Relaxed structures from a DFT study of the gas-phase oxidative addition Ni(CO)3 + SiH2Cl2 → NiH(SiHCl2)(CO)3

They can include metastable forms and fragments. Learned potentials proposed many of the starting structures.

A free molecule (3 C, 2 Cl, 2 H, 1 Ni, 3 O and 1 Si atoms, singlet), relaxed in ωB97X-D3(BJ):
12
pbc="F F F"
Ni -0.266 -0.264 -0.579
C -0.838 1.38 -1.191
O -1.205 2.385 -1.568
C -1.417 -0.996 0.649
O -2.138 -1.452 1.395
C -0.164 -1.42 -2.013
O -0.078 -2.137 -2.887
Cl 1.618 -0.909 2.459
Si 1.117 0.539 1.095
H 2.305 1.386 0.877
Cl -0.187 1.813 2.069
H 1.253 -0.324 -0.305
